Relaxed structures: GaAs/In0.4375Al0.25Ga0.3125P on GaAs(001)

Each layer is strained to the substrate's lattice, and an alloy is one quasirandom cell.

A superlattice of the two layers (Al6As24Ga30In12P24), relaxed in r2SCAN:
96
Lattice="7.9917 0 0 0 7.9917 0 0 0 33.8081" pbc="T T T"
Ga 0.015 7.976 0.726
Ga 3.98 7.977 0.737
Ga 0.016 4.011 0.777
Ga 3.979 4.011 0.777
As 5.996 7.972 2.128
As 1.997 3.997 2.194
As 5.994 4.016 2.158
As 1.995 7.99 2.163
Ga 5.993 1.993 3.532
Ga 1.996 1.992 3.575
Ga 1.997 6 3.578
Ga 5.993 5.999 3.571
As 4.005 1.995 4.963
As 7.981 1.996 4.964
As 3.997 5.998 4.977
As 7.989 5.997 4.978
Ga 3.998 0.003 6.377
Ga 7.988 0.003 6.376
Ga 3.998 3.993 6.376
Ga 7.988 3.994 6.376
As 1.996 0.002 7.776
As 5.993 0.001 7.78
As 1.997 3.994 7.784
As 5.993 3.996 7.788
Ga 1.996 1.993 9.187
Ga 5.993 1.992 9.187
Ga 1.996 6 9.187
Ga 5.993 6 9.188
As 3.995 1.986 10.59
As 7.99 1.986 10.592
As 3.996 6.006 10.594
As 7.989 6.007 10.597
Ga 3.997 0.004 12.023
Ga 7.988 0.004 12.027
Ga 3.998 3.994 11.972
Ga 7.988 3.994 11.975
As 1.999 0.004 13.434
As 5.991 0.011 13.448
As 1.999 3.994 13.36
As 5.991 3.988 13.375
Ga 2.001 2.033 14.805
Ga 5.988 2.034 14.842
Ga 2.001 5.961 14.795
Ga 5.988 5.963 14.801
As 0.019 2.082 16.218
As 3.975 2.095 16.236
As 0.001 5.914 16.181
As 3.991 5.898 16.199
Ga 0.015 4.016 17.691
Al 3.977 4.015 17.735
In 0.022 7.977 17.735
In 3.971 7.976 17.738
P 6.012 3.999 18.987
P 1.974 4.091 19.07
P 5.995 0.004 19.206
P 1.994 7.901 19.291
In 1.972 2.057 20.616
In 6.026 2.061 20.622
Al 1.974 5.942 20.583
In 6.023 5.936 20.621
P 3.879 5.868 21.969
P 3.998 2.104 22.1
P 0.122 5.971 22.071
P 0.006 1.997 22.2
Al 0.033 4.02 23.431
Al 3.961 4.027 23.424
In 3.964 7.945 23.423
Ga 0.042 7.944 23.452
P 5.993 4.103 24.659
P 1.996 3.995 24.771
P 6.091 7.882 24.8
P 1.91 7.99 24.909
In 6.011 2.046 26.146
Ga 1.982 5.942 26.142
Ga 6.015 5.938 26.131
Ga 1.98 2.05 26.156
P 3.997 5.896 27.422
P 3.886 2.092 27.538
P 0.004 5.882 27.461
P 0.11 2.109 27.575
Ga 0.041 4.036 28.926
Al 3.964 4.033 28.887
In 0.042 7.955 28.91
In 3.955 7.952 28.899
P 5.988 4.006 30.157
P 5.991 0.004 30.346
P 2.013 4.125 30.289
P 2.002 7.879 30.48
In 2.002 2.052 31.773
In 5.992 2.056 31.771
In 5.99 5.95 31.782
Al 2.001 5.955 31.816
P 0.089 5.966 33.224
P 3.906 5.968 33.231
P 0.001 2.023 33.299
P 3.996 2.02 33.307
